Relaxed point defects in MgZnO2 (Pmc21)

Each is one defect in a periodic cell, named by the atoms that it adds and removes. Nearby atoms may have rearranged, and its site needn't be the most stable one. Unless it was free, the lattice is the bulk crystal's, which may come from another functional.

Li in place of one Mg atom (LiMg39O80Zn40, charge -1), relaxed in r2SCAN:
160
Lattice="13.0594 0 0 6.5297 5.6138 -10.3061 6.5297 11.2276 5.153" pbc="T T T"
Mg 6.529 4.693 -7.768
Zn 8.13 7.468 -7.775
Zn 17.988 7.469 -7.775
Mg 9.79 4.663 -7.731
Mg 13.059 4.66 -7.726
Mg 16.329 4.664 -7.731
Zn 11.412 7.474 -7.736
Zn 14.707 7.473 -7.736
Mg 9.782 10.259 -7.735
Mg 13.059 10.261 -7.729
Mg 16.336 10.259 -7.734
Mg 19.589 10.262 -7.737
O 6.529 6.531 -7.079
O 9.786 6.532 -7.12
O 13.059 6.536 -7.13
O 16.332 6.531 -7.119
O 11.422 9.363 -7.145
O 14.696 9.362 -7.144
O 17.963 9.362 -7.129
O 21.215 9.361 -7.13
O 13.059 12.134 -7.128
O 16.332 12.134 -7.124
O 19.589 12.138 -7.118
O 22.846 12.134 -7.124
Zn 4.904 3.757 -5.154
Zn 8.155 3.757 -5.155
Mg 9.788 6.578 -5.155
Mg 13.06 6.576 -5.157
Mg 16.331 6.578 -5.154
Zn 8.157 9.358 -5.151
Zn 11.422 9.366 -5.156
Zn 14.696 9.366 -5.155
Mg 13.06 12.193 -5.153
Mg 22.852 12.186 -5.15
Zn 11.424 3.75 -5.14
Zn 14.696 3.749 -5.14
Mg 6.53 6.576 -5.129
Zn 17.962 9.358 -5.15
Mg 16.327 12.186 -5.15
Mg 19.59 12.18 -5.146
Zn 14.668 15 -5.145
Zn 17.954 14.972 -5.147
Zn 21.225 14.973 -5.147
Zn 24.511 15 -5.145
O 13.06 4.708 -4.55
O 11.427 7.482 -4.567
O 14.693 7.482 -4.567
O 13.059 10.313 -4.552
O 11.422 13.086 -4.568
O 14.698 13.086 -4.568
O 17.961 13.085 -4.554
O 21.218 13.085 -4.554
O 13.059 15.898 -4.557
O 6.53 4.702 -4.526
O 9.789 4.707 -4.545
O 16.33 4.707 -4.545
O 8.165 7.482 -4.542
O 17.955 7.482 -4.541
O 9.792 10.313 -4.541
O 16.327 10.312 -4.541
O 19.589 10.314 -4.526
O 16.333 15.917 -4.549
O 19.589 15.922 -4.548
O 22.846 15.917 -4.549
Zn 4.893 1.871 -2.571
Zn 8.165 1.871 -2.571
Mg 6.529 4.659 -2.559
Mg 9.794 4.66 -2.571
Mg 13.059 4.659 -2.573
Mg 16.324 4.661 -2.571
Zn 8.163 7.489 -2.556
Zn 11.425 7.487 -2.578
Zn 14.692 7.487 -2.578
Zn 17.957 7.489 -2.556
Mg 9.792 10.281 -2.568
Mg 13.059 10.281 -2.58
Mg 16.326 10.281 -2.568
Mg 19.589 10.279 -2.552
Zn 11.428 13.114 -2.581
Zn 14.689 13.114 -2.582
Zn 17.961 13.1 -2.558
Zn 21.218 13.1 -2.558
Zn 11.451 1.863 -2.533
Zn 14.665 1.862 -2.532
O 4.897 3.755 -1.982
O 8.162 3.755 -1.981
O 11.424 3.769 -1.994
O 14.694 3.769 -1.994
O 6.53 6.533 -1.957
O 9.797 6.536 -1.966
O 13.059 6.541 -1.977
O 16.321 6.537 -1.966
O 8.165 9.373 -1.97
O 11.428 9.373 -1.99
O 14.69 9.373 -1.99
O 17.954 9.373 -1.97
O 9.799 12.152 -1.965
O 13.059 12.15 -1.974
O 16.319 12.152 -1.965
O 11.434 14.992 -1.986
O 14.684 14.992 -1.987
O 17.955 14.986 -1.984
O 21.223 14.986 -1.984
O 19.589 12.148 -1.939
Mg 3.23 0.952 -0.002
Mg 6.53 0.954 0
Mg 9.83 0.952 -0.002
Li 13.06 0.961 -0.021
Zn 4.882 3.736 0.01
Zn 8.178 3.735 0.011
Zn 11.451 3.704 0.004
Zn 14.669 3.703 0.004
Mg 6.53 6.561 0.015
Mg 9.8 6.563 0.007
Mg 13.06 6.572 -0.004
Mg 16.32 6.563 0.006
Zn 8.159 9.361 0.027
Zn 11.425 9.366 0.002
Zn 14.693 9.366 0.002
Zn 17.962 9.361 0.027
Mg 9.794 12.196 0.012
Mg 13.06 12.193 -0.002
Mg 16.325 12.196 0.012
Mg 19.589 12.188 0.052
O 4.892 1.849 0.582
O 8.168 1.849 0.583
O 1.643 1.868 0.591
O 11.417 1.869 0.591
O 3.258 4.698 0.603
O 6.53 4.684 0.605
O 9.802 4.697 0.604
O 13.06 4.715 0.603
O 8.166 7.468 0.592
O 11.429 7.482 0.587
O 14.691 7.482 0.587
O 17.955 7.468 0.591
O 9.799 10.317 0.607
O 13.059 10.318 0.601
O 16.321 10.317 0.607
O 19.59 10.302 0.629
O 11.432 13.098 0.588
O 14.688 13.098 0.588
O 17.948 13.102 0.597
O 21.231 13.102 0.597
Zn 4.894 7.477 2.585
Zn 8.165 7.477 2.586
Zn 11.43 7.478 2.578
Zn 14.688 7.478 2.578
Mg 6.529 10.282 2.629
Mg 9.796 10.272 2.584
Mg 13.059 10.273 2.575
Mg 16.322 10.272 2.583
O 19.588 12.146 3.129
O 8.175 9.352 3.16
O 11.432 9.36 3.165
O 14.686 9.36 3.165
O 17.943 9.352 3.159
O 9.804 12.142 3.173
O 13.059 12.142 3.18
O 16.314 12.142 3.174

Li in place of one Mg atom (LiMg39O80Zn40, charge +1), relaxed in r2SCAN:
160
Lattice="13.0594 0 0 6.5297 5.6138 -10.3061 6.5297 11.2276 5.153" pbc="T T T"
O 7.189 5.302 -9.537
O 7.952 6.624 -9.53
Zn 17.955 7.502 -7.758
Mg 9.845 4.641 -7.71
Mg 13.088 4.663 -7.726
Mg 16.354 4.688 -7.717
Zn 11.425 7.482 -7.723
Zn 14.692 7.497 -7.739
Mg 9.801 10.257 -7.716
Mg 13.066 10.28 -7.735
Mg 16.322 10.291 -7.721
Mg 19.581 10.258 -7.717
Mg 6.611 4.776 -7.635
Zn 8.115 7.4 -7.597
O 21.224 9.313 -7.2
O 9.803 6.519 -7.107
O 13.059 6.539 -7.14
O 16.317 6.551 -7.129
O 11.438 9.367 -7.147
O 14.691 9.377 -7.144
O 17.947 9.385 -7.129
O 19.614 12.135 -7.13
O 22.871 12.14 -7.126
O 13.068 12.157 -7.13
O 16.324 12.166 -7.107
O 6.466 6.586 -6.98
Zn 24.164 14.822 -5.274
Zn 14.707 3.745 -5.175
Zn 4.924 3.753 -5.193
Mg 13.073 6.572 -5.169
Mg 16.326 6.592 -5.165
Zn 8.168 9.331 -5.168
Zn 11.452 9.349 -5.155
Zn 14.695 9.365 -5.156
Mg 9.797 12.136 -5.15
Mg 13.085 12.196 -5.163
Mg 19.618 12.158 -5.156
Zn 18.071 14.905 -5.169
Zn 14.869 14.997 -5.164
Zn 21.205 14.971 -5.159
Zn 8.183 3.744 -5.125
Zn 11.442 3.746 -5.147
Mg 9.815 6.562 -5.131
Zn 17.948 9.37 -5.148
Mg 16.329 12.197 -5.132
Mg 6.503 6.589 -5.039
O 13.085 4.702 -4.564
O 16.348 4.703 -4.592
O 8.18 7.466 -4.554
O 11.449 7.473 -4.561
O 14.691 7.482 -4.566
O 9.8 10.281 -4.563
O 13.064 10.331 -4.552
O 19.615 10.29 -4.558
O 17.993 13.046 -4.555
O 11.438 13.092 -4.575
O 21.25 13.088 -4.58
O 14.685 13.154 -4.563
O 6.537 4.688 -4.54
O 9.811 4.696 -4.536
O 17.926 7.503 -4.519
O 16.315 10.325 -4.545
O 16.497 15.84 -4.518
O 19.629 15.942 -4.545
O 22.851 15.96 -4.542
Zn 14.675 1.832 -2.579
Zn 4.885 1.864 -2.595
Zn 8.149 1.874 -2.575
Zn 11.413 1.881 -2.588
Mg 6.532 4.648 -2.567
Mg 9.797 4.662 -2.567
Mg 13.049 4.654 -2.608
Mg 16.346 4.656 -2.626
Zn 8.177 7.488 -2.564
Zn 11.443 7.481 -2.574
Zn 14.693 7.48 -2.582
Mg 9.808 10.262 -2.584
Mg 13.072 10.275 -2.581
Mg 16.326 10.275 -2.577
Mg 19.599 10.27 -2.578
Zn 11.45 13.112 -2.56
Zn 14.7 13.118 -2.56
Zn 17.982 13.087 -2.56
Zn 21.228 13.095 -2.578
Zn 17.942 7.49 -2.544
O 11.5 15.021 -2.068
O 4.892 3.744 -1.998
O 14.704 3.744 -1.992
O 8.165 3.756 -1.984
O 11.431 3.766 -1.991
O 6.533 6.53 -1.989
O 9.806 6.536 -1.971
O 13.072 6.514 -1.962
O 16.314 6.506 -1.962
O 8.174 9.37 -1.992
O 11.443 9.366 -1.992
O 14.698 9.36 -1.992
O 17.96 9.376 -1.987
O 9.82 12.148 -2.004
O 19.615 12.136 -1.958
O 13.071 12.151 -1.982
O 16.326 12.152 -1.989
O 14.722 14.994 -1.966
O 18.003 14.969 -1.976
O 21.259 14.981 -2.009
Li 12.848 1.108 -0.206
Zn 14.672 4.097 -0.119
Mg 3.285 0.813 -0.006
Mg 6.5 0.97 0.002
Mg 9.781 1 -0.007
Zn 4.906 3.726 -0.018
Zn 11.388 3.736 -0.006
Zn 8.163 3.761 0.006
Mg 6.543 6.576 -0.014
Mg 9.792 6.588 -0.001
Mg 13.035 6.614 0.004
Mg 16.348 6.601 0.001
Zn 8.168 9.369 -0.007
Zn 11.432 9.373 -0.004
Zn 14.697 9.359 -0.009
Zn 17.975 9.378 -0.006
Mg 9.8 12.189 -0.026
Mg 13.065 12.186 -0.005
Mg 16.326 12.193 -0.017
Mg 19.597 12.187 0.03
O 4.826 1.854 0.586
O 8.128 1.878 0.579
O 11.373 1.903 0.6
O 3.265 4.697 0.612
O 6.509 4.704 0.596
O 9.782 4.726 0.611
O 13.04 4.717 0.611
O 8.162 7.49 0.591
O 11.415 7.495 0.598
O 14.697 7.467 0.587
O 17.975 7.487 0.582
O 9.801 10.324 0.595
O 13.071 10.314 0.597
O 16.331 10.314 0.58
O 19.601 10.304 0.61
O 11.428 13.102 0.561
O 14.693 13.085 0.587
O 17.95 13.093 0.568
O 21.244 13.102 0.579
Mg 16.327 10.305 2.535
Zn 4.915 7.464 2.552
Zn 8.172 7.498 2.576
Zn 11.438 7.471 2.587
Zn 14.704 7.484 2.576
Mg 6.55 10.301 2.58
Mg 9.82 10.266 2.557
Mg 13.079 10.277 2.567
O 19.565 12.166 3.08
O 8.175 9.387 3.187
O 11.455 9.359 3.152
O 14.722 9.371 3.159
O 17.967 9.378 3.162
O 9.788 12.135 3.194
O 13.043 12.147 3.179
O 16.31 12.152 3.175
